Relaxed structures from a DFT study of the Ti vacancy on Si-terminated C49 TiSi2(021)

They can include metastable forms and reference structures, such as a clean host or a free molecule. Learned potentials proposed many of the starting structures, and made any amorphous part.

A slab (Si144Ti71), relaxed in r2SCAN with the first 84 atoms held:
215
Lattice="10.5808 15.2797 0 -10.5808 15.2797 0 0 0 24" pbc="T T F"
Si -1.763 3.046 6.5
Si 1.763 3.046 6.5
Si -7.054 10.686 6.5
Si -3.527 10.686 6.5
Si 0 10.686 6.5
Si 3.527 10.686 6.5
Si 7.054 10.686 6.5
Si -5.29 18.326 6.5
Si -1.764 18.326 6.5
Si 1.763 18.326 6.5
Si 5.29 18.326 6.5
Si 0 25.966 6.5
Si -3.527 7.56 6.866
Si 0 7.56 6.866
Si 3.527 7.56 6.866
Si -8.817 15.2 6.866
Si -5.29 15.2 6.866
Si -1.763 15.2 6.866
Si 1.763 15.2 6.866
Si 5.29 15.2 6.866
Si 8.817 15.2 6.866
Si -3.527 22.839 6.866
Si 0 22.839 6.866
Si 3.527 22.839 6.866
Ti 0 4.976 7.518
Ti -5.29 12.616 7.518
Ti -1.764 12.616 7.518
Ti 1.763 12.616 7.518
Ti 5.29 12.616 7.518
Ti -7.054 20.256 7.518
Ti -3.527 20.256 7.518
Ti 0 20.256 7.518
Ti 3.527 20.256 7.518
Ti 7.054 20.256 7.518
Ti -1.764 27.896 7.518
Ti 1.763 27.896 7.518
Ti 0 1.678 7.794
Ti -5.29 9.318 7.794
Ti -1.763 9.318 7.794
Ti 1.764 9.318 7.794
Ti 5.29 9.318 7.794
Ti -7.054 16.958 7.794
Ti -3.527 16.958 7.794
Ti 0 16.958 7.794
Ti 3.527 16.958 7.794
Ti 7.054 16.958 7.794
Ti -1.764 24.598 7.794
Ti 1.764 24.598 7.794
Si -1.764 6.735 8.446
Si 1.763 6.735 8.446
Si -7.054 14.375 8.446
Si -3.527 14.375 8.446
Si 0 14.375 8.446
Si 3.527 14.375 8.446
Si 7.054 14.375 8.446
Si -5.29 22.015 8.446
Si -1.764 22.015 8.446
Si 1.763 22.015 8.446
Si 5.29 22.015 8.446
Si 0 29.654 8.446
Si -1.764 3.609 8.812
Si 1.764 3.609 8.812
Si -7.054 11.248 8.812
Si -3.527 11.248 8.812
Si 0 11.248 8.812
Si 3.527 11.248 8.812
Si 7.054 11.248 8.812
Si -5.29 18.888 8.812
Si -1.763 18.888 8.812
Si 1.763 18.888 8.812
Si 5.29 18.888 8.812
Si 0 26.528 8.812
Si -3.527 9.022 9.653
Si 0 9.022 9.653
Si 3.527 9.022 9.653
Si -8.817 16.662 9.653
Si -5.29 16.662 9.653
Si -1.764 16.662 9.653
Si 1.763 16.662 9.653
Si 5.29 16.662 9.653
Si 8.817 16.662 9.653
Si -3.527 24.302 9.653
Si 0 24.302 9.653
Si 3.527 24.302 9.653
Si -3.533 5.894 10.036
Si -0.006 5.896 10.028
Si 3.527 5.894 10.021
Si -8.818 13.533 10.041
Si -5.29 13.533 10.043
Si -1.76 13.526 10.037
Si 1.766 13.523 10.035
Si 5.288 13.518 10.038
Si 8.814 13.527 10.038
Si -3.52 21.173 10.011
Si 0.001 21.173 10.037
Si 3.522 21.169 10.041
Ti -3.523 18.608 10.649
Ti -0.008 3.322 10.67
Ti 5.287 10.939 10.668
Ti -5.291 10.962 10.669
Ti -1.763 10.956 10.667
Ti 1.766 10.951 10.662
Ti -7.042 18.604 10.679
Ti 0.005 18.603 10.667
Ti 3.525 18.6 10.668
Ti 7.051 18.6 10.668
Ti -1.767 26.236 10.662
Ti 1.764 26.241 10.669
Ti 5.293 7.677 10.928
Ti 0.001 0.026 10.988
Ti -5.291 7.665 10.986
Ti -1.754 7.661 10.993
Ti 1.774 7.663 10.988
Ti -7.049 15.314 10.991
Ti -3.528 15.312 10.987
Ti 0.004 15.301 10.975
Ti 3.527 15.299 10.981
Ti 7.046 15.3 10.98
Ti -1.776 22.946 10.988
Ti 1.756 22.945 10.987
Si -1.771 5.085 11.625
Si 1.766 5.077 11.638
Si -7.056 12.728 11.635
Si -3.522 12.722 11.63
Si 0.004 12.713 11.623
Si 3.529 12.705 11.626
Si 7.046 12.706 11.627
Si -1.774 20.359 11.63
Si 1.755 20.361 11.638
Si 5.288 20.362 11.632
Si -0.004 27.997 11.626
Si -5.262 20.442 11.725
Si -3.526 9.645 12.005
Si 0.004 9.638 12.006
Si 3.523 9.571 11.995
Si -8.821 17.28 12.001
Si -5.273 17.292 12.024
Si -1.754 17.292 11.991
Si 1.764 17.281 12.001
Si 5.285 17.28 12.002
Si 8.798 17.267 11.989
Si -3.529 24.861 11.996
Si -0.003 24.931 12.001
Si 3.527 24.928 12.001
Si 3.641 7.295 12.826
Si -3.524 7.425 12.829
Si 0.036 7.41 12.837
Si 8.794 15.044 12.821
Si -8.82 15.063 12.834
Si -5.283 15.07 12.842
Si -1.748 15.059 12.813
Si 1.766 15.06 12.822
Si 5.285 15.06 12.825
Si -3.641 22.593 12.822
Si -0.019 22.709 12.826
Si 3.521 22.709 12.827
Si -7.03 19.516 13.119
Si -0.02 4.22 13.245
Si -3.519 19.48 13.178
Si -5.29 11.848 13.285
Si -1.763 11.831 13.287
Si 1.763 11.821 13.265
Si 5.284 11.81 13.283
Si -0.031 19.472 13.307
Si 3.516 19.479 13.29
Si 7.046 19.48 13.286
Si -1.767 27.108 13.268
Si 1.767 27.129 13.295
Ti -0.046 1.583 13.819
Ti -5.292 9.242 13.836
Ti -1.756 9.232 13.841
Ti 1.776 9.231 13.828
Ti 5.283 9.187 13.826
Ti -7.063 16.889 13.846
Ti -3.461 16.862 13.822
Ti 0 16.868 13.825
Ti 3.521 16.876 13.835
Ti 7.045 16.874 13.835
Ti -1.778 24.521 13.816
Ti 1.758 24.527 13.83
Ti -1.753 6.026 14.105
Ti 1.823 6.001 14.137
Ti 0.006 13.643 14.089
Ti 3.524 13.642 14.096
Ti 7.036 13.637 14.098
Ti -7.04 13.686 14.108
Ti -3.534 13.663 14.094
Ti -1.794 21.321 14.124
Ti 1.747 21.31 14.107
Ti 5.287 21.303 14.102
Ti -0.006 28.94 14.092
Si 1.587 3.271 14.802
Si -1.75 3.485 14.8
Si -7.049 11.148 14.815
Si -3.528 11.133 14.809
Si 0.005 11.108 14.796
Si 3.504 11.099 14.792
Si 7.069 11.094 14.791
Si -1.875 18.808 14.818
Si 1.748 18.772 14.815
Si 5.283 18.771 14.811
Si -0.006 26.395 14.793
Si 3.714 7.536 15.111
Si 0.046 7.649 15.132
Si -3.526 7.67 15.125
Si -8.832 15.344 15.129
Si -1.755 15.285 15.11
Si 1.762 15.298 15.12
Si 5.283 15.299 15.122
Si 8.796 15.287 15.121
Si -5.267 15.414 15.14
Si -3.736 22.755 15.11
Si -0.038 22.96 15.121
Si 3.52 22.956 15.123
Si -6.935 19.359 15.444

A slab (Si144Ti71), relaxed in r2SCAN with the first 84 atoms held:
215
Lattice="10.5808 15.2797 0 -10.5808 15.2797 0 0 0 24" pbc="T T F"
Si -1.763 3.046 6.5
Si 1.763 3.046 6.5
Si -7.054 10.686 6.5
Si -3.527 10.686 6.5
Si 0 10.686 6.5
Si 3.527 10.686 6.5
Si 7.054 10.686 6.5
Si -5.29 18.326 6.5
Si -1.764 18.326 6.5
Si 1.763 18.326 6.5
Si 5.29 18.326 6.5
Si 0 25.966 6.5
Si -3.527 7.56 6.866
Si 0 7.56 6.866
Si 3.527 7.56 6.866
Si -8.817 15.2 6.866
Si -5.29 15.2 6.866
Si -1.763 15.2 6.866
Si 1.763 15.2 6.866
Si 5.29 15.2 6.866
Si 8.817 15.2 6.866
Si -3.527 22.839 6.866
Si 0 22.839 6.866
Si 3.527 22.839 6.866
Ti 0 4.976 7.518
Ti -5.29 12.616 7.518
Ti -1.764 12.616 7.518
Ti 1.763 12.616 7.518
Ti 5.29 12.616 7.518
Ti -7.054 20.256 7.518
Ti -3.527 20.256 7.518
Ti 0 20.256 7.518
Ti 3.527 20.256 7.518
Ti 7.054 20.256 7.518
Ti -1.764 27.896 7.518
Ti 1.763 27.896 7.518
Ti 0 1.678 7.794
Ti -5.29 9.318 7.794
Ti -1.763 9.318 7.794
Ti 1.764 9.318 7.794
Ti 5.29 9.318 7.794
Ti -7.054 16.958 7.794
Ti -3.527 16.958 7.794
Ti 0 16.958 7.794
Ti 3.527 16.958 7.794
Ti 7.054 16.958 7.794
Ti -1.764 24.598 7.794
Ti 1.764 24.598 7.794
Si -1.764 6.735 8.446
Si 1.763 6.735 8.446
Si -7.054 14.375 8.446
Si -3.527 14.375 8.446
Si 0 14.375 8.446
Si 3.527 14.375 8.446
Si 7.054 14.375 8.446
Si -5.29 22.015 8.446
Si -1.764 22.015 8.446
Si 1.763 22.015 8.446
Si 5.29 22.015 8.446
Si 0 29.654 8.446
Si -1.764 3.609 8.812
Si 1.764 3.609 8.812
Si -7.054 11.248 8.812
Si -3.527 11.248 8.812
Si 0 11.248 8.812
Si 3.527 11.248 8.812
Si 7.054 11.248 8.812
Si -5.29 18.888 8.812
Si -1.763 18.888 8.812
Si 1.763 18.888 8.812
Si 5.29 18.888 8.812
Si 0 26.528 8.812
Si -3.527 9.022 9.653
Si 0 9.022 9.653
Si 3.527 9.022 9.653
Si -8.817 16.662 9.653
Si -5.29 16.662 9.653
Si -1.764 16.662 9.653
Si 1.763 16.662 9.653
Si 5.29 16.662 9.653
Si 8.817 16.662 9.653
Si -3.527 24.302 9.653
Si 0 24.302 9.653
Si 3.527 24.302 9.653
Si -3.525 5.889 10.042
Si 0.008 5.887 10.047
Si 3.513 5.891 10.008
Si -8.812 13.537 10.039
Si -1.762 13.536 10.038
Si 1.766 13.53 10.035
Si 5.292 13.517 10.041
Si 8.816 13.521 10.039
Si -3.511 21.192 10.004
Si 0.012 21.168 10.025
Si 3.518 21.167 10.047
Si -5.293 13.537 10.053
Ti -3.537 18.598 10.573
Ti 0.006 3.319 10.677
Ti 5.287 10.936 10.681
Ti -5.289 10.954 10.664
Ti -1.766 10.959 10.665
Ti 1.765 10.959 10.671
Ti -7.027 18.594 10.679
Ti -0.012 18.579 10.67
Ti 3.523 18.599 10.673
Ti 7.056 18.6 10.672
Ti -1.765 26.227 10.677
Ti 1.765 26.234 10.662
Ti 5.297 7.675 10.941
Ti 0.005 0.03 10.991
Ti -5.296 7.662 10.989
Ti -1.757 7.668 10.991
Ti 1.763 7.677 10.982
Ti -7.031 15.316 11.008
Ti -3.537 15.314 10.986
Ti 0.009 15.3 10.969
Ti 3.531 15.301 10.984
Ti 7.055 15.3 10.987
Ti -1.78 22.943 10.981
Ti 1.747 22.936 10.997
Si -1.757 5.083 11.637
Si 1.788 5.082 11.64
Si -7.049 12.719 11.619
Si -3.526 12.726 11.625
Si 0.001 12.722 11.624
Si 3.53 12.709 11.631
Si 7.05 12.703 11.634
Si -5.316 20.434 11.589
Si -1.75 20.369 11.609
Si 5.286 20.359 11.634
Si -0.001 27.994 11.626
Si 1.728 20.343 11.659
Si -3.529 9.646 12.002
Si 3.516 9.57 12.007
Si -0.001 9.652 12.007
Si -8.802 17.273 11.998
Si -1.881 17.304 12.043
Si 1.764 17.269 11.987
Si 5.291 17.282 12.005
Si 8.819 17.278 12.007
Si -3.531 24.859 12.017
Si 0.008 24.894 11.995
Si 3.521 24.921 12.008
Si -5.161 17.287 12.053
Si 3.624 7.294 12.792
Si -3.526 7.431 12.832
Si 0.015 7.438 12.836
Si 1.759 15.047 12.817
Si -8.812 15.066 12.829
Si -1.77 15.079 12.799
Si 5.293 15.063 12.83
Si 8.817 15.061 12.833
Si -0.059 22.656 12.828
Si 3.512 22.7 12.835
Si -3.494 19.345 12.914
Si -3.603 22.659 12.913
Si -5.262 15.117 12.997
Si 0.02 4.209 13.319
Si 1.749 11.842 13.276
Si 5.285 11.82 13.288
Si -5.285 11.87 13.286
Si -1.767 11.859 13.278
Si -6.84 19.453 13.251
Si -0.074 19.453 13.313
Si 3.514 19.478 13.295
Si 7.059 19.481 13.295
Si -1.764 27.113 13.275
Si 1.762 27.102 13.275
Ti -5.292 9.247 13.839
Ti 5.281 9.202 13.833
Ti -1.766 9.251 13.848
Ti 0 16.878 13.794
Ti 3.514 16.875 13.835
Ti 7.054 16.878 13.845
Ti -1.747 24.54 13.821
Ti 1.735 24.494 13.849
Ti 0.005 1.597 13.854
Ti 1.777 9.243 13.861
Ti -7.031 16.922 13.857
Ti -7.109 13.634 14.041
Ti -1.748 6.03 14.104
Ti 1.786 6.042 14.06
Ti 7.052 13.641 14.102
Ti -3.475 13.707 14.055
Ti -0.04 13.685 14.079
Ti 3.522 13.655 14.1
Ti -1.895 21.193 14.085
Ti 1.724 21.301 14.121
Ti 5.287 21.301 14.106
Ti 0.014 28.939 14.095
Si 1.904 3.486 14.722
Si -2.195 18.177 14.682
Si -1.756 3.495 14.819
Si -7.038 11.13 14.796
Si 3.499 11.13 14.803
Si 7.062 11.073 14.785
Si -3.53 11.168 14.815
Si -0.011 11.151 14.809
Si -4.311 16.56 14.821
Si 1.733 18.767 14.796
Si 5.288 18.771 14.809
Si -0.006 26.404 14.791
Ti -4.574 19.181 15.046
Si -4.515 21.872 15.024
Si 3.723 7.576 15.128
Si -3.529 7.672 15.128
Si 0.023 7.679 15.139
Si -8.745 15.313 15.13
Si 1.732 15.303 15.111
Si 5.292 15.302 15.126
Si 8.822 15.297 15.127
Si -1.93 15.554 15.125
Si -0.162 22.87 15.122
Si 3.504 22.942 15.129
Si -6.723 20.423 15.438

A slab (Si144Ti71), relaxed in r2SCAN with the first 84 atoms held:
215
Lattice="10.5808 15.2797 0 -10.5808 15.2797 0 0 0 24" pbc="T T F"
Si -1.763 3.046 6.5
Si 1.763 3.046 6.5
Si -7.054 10.686 6.5
Si -3.527 10.686 6.5
Si 0 10.686 6.5
Si 3.527 10.686 6.5
Si 7.054 10.686 6.5
Si -5.29 18.326 6.5
Si -1.764 18.326 6.5
Si 1.763 18.326 6.5
Si 5.29 18.326 6.5
Si 0 25.966 6.5
Si -3.527 7.56 6.866
Si 0 7.56 6.866
Si 3.527 7.56 6.866
Si -8.817 15.2 6.866
Si -5.29 15.2 6.866
Si -1.763 15.2 6.866
Si 1.763 15.2 6.866
Si 5.29 15.2 6.866
Si 8.817 15.2 6.866
Si -3.527 22.839 6.866
Si 0 22.839 6.866
Si 3.527 22.839 6.866
Ti 0 4.976 7.518
Ti -5.29 12.616 7.518
Ti -1.764 12.616 7.518
Ti 1.763 12.616 7.518
Ti 5.29 12.616 7.518
Ti -7.054 20.256 7.518
Ti -3.527 20.256 7.518
Ti 0 20.256 7.518
Ti 3.527 20.256 7.518
Ti 7.054 20.256 7.518
Ti -1.764 27.896 7.518
Ti 1.763 27.896 7.518
Ti 0 1.678 7.794
Ti -5.29 9.318 7.794
Ti -1.763 9.318 7.794
Ti 1.764 9.318 7.794
Ti 5.29 9.318 7.794
Ti -7.054 16.958 7.794
Ti -3.527 16.958 7.794
Ti 0 16.958 7.794
Ti 3.527 16.958 7.794
Ti 7.054 16.958 7.794
Ti -1.764 24.598 7.794
Ti 1.764 24.598 7.794
Si -1.764 6.735 8.446
Si 1.763 6.735 8.446
Si -7.054 14.375 8.446
Si -3.527 14.375 8.446
Si 0 14.375 8.446
Si 3.527 14.375 8.446
Si 7.054 14.375 8.446
Si -5.29 22.015 8.446
Si -1.764 22.015 8.446
Si 1.763 22.015 8.446
Si 5.29 22.015 8.446
Si 0 29.654 8.446
Si -1.764 3.609 8.812
Si 1.764 3.609 8.812
Si -7.054 11.248 8.812
Si -3.527 11.248 8.812
Si 0 11.248 8.812
Si 3.527 11.248 8.812
Si 7.054 11.248 8.812
Si -5.29 18.888 8.812
Si -1.763 18.888 8.812
Si 1.763 18.888 8.812
Si 5.29 18.888 8.812
Si 0 26.528 8.812
Si -3.527 9.022 9.653
Si 0 9.022 9.653
Si 3.527 9.022 9.653
Si -8.817 16.662 9.653
Si -5.29 16.662 9.653
Si -1.764 16.662 9.653
Si 1.763 16.662 9.653
Si 5.29 16.662 9.653
Si 8.817 16.662 9.653
Si -3.527 24.302 9.653
Si 0 24.302 9.653
Si 3.527 24.302 9.653
Si -3.523 5.894 10.039
Si 0.007 5.891 10.04
Si 3.527 5.876 10.032
Si -8.836 13.522 10.03
Si -5.325 13.535 10.018
Si 1.759 13.542 10.049
Si 5.292 13.526 10.035
Si 8.817 13.526 10.033
Si -3.528 21.176 10.026
Si 0.011 21.173 10.023
Si 3.531 21.175 10.035
Si -1.737 13.557 10.059
Ti -5.3 10.941 10.644
Ti -3.518 18.596 10.624
Ti -0.005 3.324 10.662
Ti -1.763 10.976 10.693
Ti 1.766 10.971 10.674
Ti 5.291 10.954 10.665
Ti -7.034 18.567 10.686
Ti 0.006 18.586 10.668
Ti 3.541 18.611 10.664
Ti 7.059 18.604 10.665
Ti -1.767 26.235 10.667
Ti 1.749 26.226 10.658
Ti 0 0.022 10.987
Ti -5.281 7.672 10.986
Ti -1.761 7.673 10.988
Ti 1.775 7.66 10.985
Ti 5.287 7.662 10.968
Ti -7.092 15.296 10.95
Ti -0.02 15.33 11.04
Ti 3.539 15.306 10.976
Ti 7.061 15.304 10.983
Ti -1.764 22.933 10.981
Ti 1.763 22.942 10.969
Ti -3.536 15.306 11.06
Si -3.554 12.671 11.478
Si -1.757 5.088 11.629
Si 1.783 5.064 11.631
Si -7.074 12.696 11.614
Si 3.533 12.717 11.628
Si 7.055 12.718 11.628
Si -5.288 20.349 11.617
Si -1.741 20.346 11.607
Si 1.756 20.356 11.636
Si 5.296 20.368 11.631
Si -0.01 27.993 11.63
Si -0.017 12.738 11.675
Si 0.023 9.642 12
Si 3.535 9.624 12.005
Si -3.525 9.655 12.038
Si -8.845 17.274 11.982
Si -1.804 17.277 12.013
Si 1.813 17.285 11.971
Si 5.306 17.288 11.995
Si 8.821 17.28 12.002
Si -3.533 24.913 12.001
Si -0.01 24.92 12.001
Si 3.503 24.899 11.986
Si -5.131 17.294 12.142
Si -5.455 15.023 12.746
Si -3.514 7.436 12.842
Si 0.023 7.418 12.826
Si 3.563 7.394 12.829
Si 1.802 15.074 12.827
Si 5.299 15.071 12.826
Si 8.824 15.059 12.827
Si -3.542 22.68 12.809
Si 0 22.697 12.812
Si 3.514 22.675 12.813
Si -8.819 15.061 12.855
Si -1.835 15.137 13.069
Si -3.489 19.468 13.122
Si -5.379 11.73 13.183
Si 0.022 19.51 13.235
Si -0.003 4.203 13.274
Si 1.768 11.835 13.292
Si 5.293 11.831 13.277
Si -1.757 11.88 13.3
Si -7.039 19.454 13.286
Si 3.542 19.491 13.291
Si 7.065 19.488 13.277
Si -1.772 27.109 13.287
Si 1.743 27.085 13.274
Ti -5.351 9.185 13.807
Ti -1.698 9.235 13.826
Ti 1.786 9.227 13.845
Ti 5.3 9.222 13.85
Si -3.725 13.44 13.75
Ti -7.1 16.895 13.775
Ti 0.141 16.935 13.809
Ti 3.556 16.896 13.823
Ti 7.06 16.881 13.838
Ti -1.778 24.517 13.837
Ti 1.751 24.495 13.828
Ti 0.005 1.604 13.853
Ti -7.071 13.578 14.049
Ti -1.764 21.328 14.029
Ti -1.769 6.032 14.097
Ti 1.785 6.01 14.098
Ti 0.068 13.714 14.139
Ti 3.541 13.65 14.092
Ti 7.054 13.655 14.098
Ti -5.227 21.2 14.08
Ti 1.756 21.305 14.101
Ti 5.322 21.313 14.1
Ti 0.011 28.934 14.101
Si -2.324 17.528 14.431
Ti -4.332 15.83 14.736
Si -5.127 18.49 14.663
Si -1.759 3.504 14.812
Si 1.739 3.482 14.789
Si -7.056 11.082 14.796
Si 3.532 11.124 14.81
Si 7.049 11.129 14.81
Si -0.015 11.176 14.83
Si 1.758 18.788 14.789
Si 5.306 18.788 14.811
Si -0.012 26.408 14.813
Si 3.592 7.615 15.127
Si 0.012 7.651 15.12
Si -3.51 7.79 15.139
Si 1.822 15.338 15.128
Si 5.295 15.312 15.124
Si 8.817 15.311 15.122
Si -3.522 22.917 15.115
Si -0.029 22.947 15.113
Si 3.525 22.919 15.11
Si -8.763 15.304 15.216
Si -1.669 15.46 15.404
Si -6.566 15.361 15.882

A slab (Si144Ti71), relaxed in r2SCAN with the first 84 atoms held:
215
Lattice="10.5808 15.2797 0 -10.5808 15.2797 0 0 0 24" pbc="T T F"
Si -1.763 3.046 6.5
Si 1.763 3.046 6.5
Si -7.054 10.686 6.5
Si -3.527 10.686 6.5
Si 0 10.686 6.5
Si 3.527 10.686 6.5
Si 7.054 10.686 6.5
Si -5.29 18.326 6.5
Si -1.764 18.326 6.5
Si 1.763 18.326 6.5
Si 5.29 18.326 6.5
Si 0 25.966 6.5
Si -3.527 7.56 6.866
Si 0 7.56 6.866
Si 3.527 7.56 6.866
Si -8.817 15.2 6.866
Si -5.29 15.2 6.866
Si -1.763 15.2 6.866
Si 1.763 15.2 6.866
Si 5.29 15.2 6.866
Si 8.817 15.2 6.866
Si -3.527 22.839 6.866
Si 0 22.839 6.866
Si 3.527 22.839 6.866
Ti 0 4.976 7.518
Ti -5.29 12.616 7.518
Ti -1.764 12.616 7.518
Ti 1.763 12.616 7.518
Ti 5.29 12.616 7.518
Ti -7.054 20.256 7.518
Ti -3.527 20.256 7.518
Ti 0 20.256 7.518
Ti 3.527 20.256 7.518
Ti 7.054 20.256 7.518
Ti -1.764 27.896 7.518
Ti 1.763 27.896 7.518
Ti 0 1.678 7.794
Ti -5.29 9.318 7.794
Ti -1.763 9.318 7.794
Ti 1.764 9.318 7.794
Ti 5.29 9.318 7.794
Ti -7.054 16.958 7.794
Ti -3.527 16.958 7.794
Ti 0 16.958 7.794
Ti 3.527 16.958 7.794
Ti 7.054 16.958 7.794
Ti -1.764 24.598 7.794
Ti 1.764 24.598 7.794
Si -1.764 6.735 8.446
Si 1.763 6.735 8.446
Si -7.054 14.375 8.446
Si -3.527 14.375 8.446
Si 0 14.375 8.446
Si 3.527 14.375 8.446
Si 7.054 14.375 8.446
Si -5.29 22.015 8.446
Si -1.764 22.015 8.446
Si 1.763 22.015 8.446
Si 5.29 22.015 8.446
Si 0 29.654 8.446
Si -1.764 3.609 8.812
Si 1.764 3.609 8.812
Si -7.054 11.248 8.812
Si -3.527 11.248 8.812
Si 0 11.248 8.812
Si 3.527 11.248 8.812
Si 7.054 11.248 8.812
Si -5.29 18.888 8.812
Si -1.763 18.888 8.812
Si 1.763 18.888 8.812
Si 5.29 18.888 8.812
Si 0 26.528 8.812
Si -3.527 9.022 9.653
Si 0 9.022 9.653
Si 3.527 9.022 9.653
Si -8.817 16.662 9.653
Si -5.29 16.662 9.653
Si -1.764 16.662 9.653
Si 1.763 16.662 9.653
Si 5.29 16.662 9.653
Si 8.817 16.662 9.653
Si -3.527 24.302 9.653
Si 0 24.302 9.653
Si 3.527 24.302 9.653
Si -3.532 5.892 10.04
Si 0.001 5.892 10.039
Si 3.514 5.892 10.005
Si -8.816 13.536 10.042
Si -5.29 13.54 10.049
Si -1.759 13.531 10.046
Si 1.764 13.531 10.033
Si 5.29 13.517 10.038
Si 8.816 13.525 10.039
Si -3.508 21.186 9.991
Si 0.003 21.163 10.034
Si 3.518 21.168 10.045
Ti -3.518 18.613 10.6
Ti -0.001 3.323 10.682
Ti -1.763 10.949 10.666
Ti 5.291 10.938 10.673
Ti -5.292 10.956 10.668
Ti 1.767 10.951 10.659
Ti -7.039 18.587 10.677
Ti -0.018 18.577 10.685
Ti 3.523 18.598 10.671
Ti 7.052 18.6 10.67
Ti -1.764 26.233 10.668
Ti 1.761 26.24 10.675
Ti 5.291 7.683 10.909
Ti 0.001 0.026 10.994
Ti -5.296 7.662 10.991
Ti -1.75 7.658 10.996
Ti 1.781 7.662 10.992
Ti -7.048 15.321 10.991
Ti -3.515 15.309 10.979
Ti -0.009 15.303 10.985
Ti 3.527 15.303 10.982
Ti 7.048 15.302 10.983
Ti -1.781 22.937 10.992
Ti 1.749 22.94 10.994
Si -1.767 5.086 11.632
Si 1.774 5.076 11.644
Si -7.052 12.729 11.633
Si -3.525 12.716 11.625
Si 0.003 12.708 11.611
Si 3.531 12.706 11.625
Si 7.049 12.706 11.63
Si -1.767 20.349 11.621
Si 1.738 20.348 11.65
Si 5.283 20.36 11.636
Si -5.289 20.455 11.604
Si -0.001 27.995 11.632
Si -3.526 9.643 12.006
Si 0.011 9.632 12.009
Si 3.523 9.572 11.993
Si -1.887 17.249 12.037
Si -8.825 17.264 11.988
Si 1.759 17.268 11.993
Si 5.285 17.282 12.005
Si 8.801 17.265 11.993
Si -3.522 24.851 11.997
Si -0.011 24.909 12.009
Si 3.521 24.921 12.006
Si -5.162 17.332 12.091
Si 3.663 7.294 12.819
Si -3.525 7.425 12.833
Si 0.048 7.405 12.847
Si 1.769 15.047 12.812
Si 8.8 15.042 12.826
Si -8.807 15.056 12.832
Si -5.256 15.093 12.848
Si 5.284 15.06 12.826
Si -3.66 22.569 12.809
Si -0.05 22.679 12.835
Si 3.509 22.703 12.835
Si -1.768 15.052 12.924
Si -3.581 19.442 13.023
Si -6.938 19.491 13.111
Si -0.005 4.227 13.278
Si -1.759 11.849 13.287
Si 1.771 11.815 13.258
Si 5.287 11.82 13.283
Si -5.287 11.859 13.284
Si -0.058 19.468 13.288
Si 3.508 19.474 13.303
Si 7.047 19.481 13.294
Si -1.767 27.106 13.274
Si 1.771 27.128 13.295
Ti -0.038 1.58 13.835
Ti -5.293 9.245 13.839
Ti -1.752 9.23 13.842
Ti 1.792 9.218 13.836
Ti 5.288 9.207 13.811
Ti -7.052 16.913 13.813
Ti -0.012 16.885 13.821
Ti 3.513 16.871 13.837
Ti 7.047 16.875 13.838
Ti -1.793 24.512 13.842
Ti 1.744 24.522 13.846
Ti 0.06 13.618 14.037
Ti -1.749 6.029 14.112
Ti 1.88 5.983 14.146
Ti 3.518 13.65 14.096
Ti 7.04 13.643 14.102
Ti -7.015 13.701 14.085
Ti -3.558 13.673 14.055
Ti -1.874 21.256 14.127
Ti 1.724 21.302 14.112
Ti 5.279 21.303 14.107
Ti 0.003 28.942 14.102
Si 1.634 3.252 14.776
Si -1.754 3.489 14.806
Si -3.518 11.141 14.808
Si -0.001 11.112 14.788
Si 3.511 11.114 14.799
Si 7.063 11.101 14.794
Si -7.039 11.166 14.817
Si -2.734 16.303 14.824
Si -1.984 18.561 14.787
Si 1.711 18.753 14.79
Si 5.284 18.77 14.815
Si -0.007 26.401 14.798
Ti -4.689 18.187 14.878
Si 3.787 7.519 15.103
Si 0.072 7.636 15.14
Si -3.528 7.669 15.127
Si -8.79 15.327 15.133
Si 1.7 15.303 15.113
Si 5.278 15.302 15.122
Si 8.801 15.288 15.124
Si -3.821 22.706 15.095
Si -0.097 22.908 15.128
Si 3.504 22.951 15.13
Si -5.041 15.616 15.204
Si -6.921 19.389 15.443
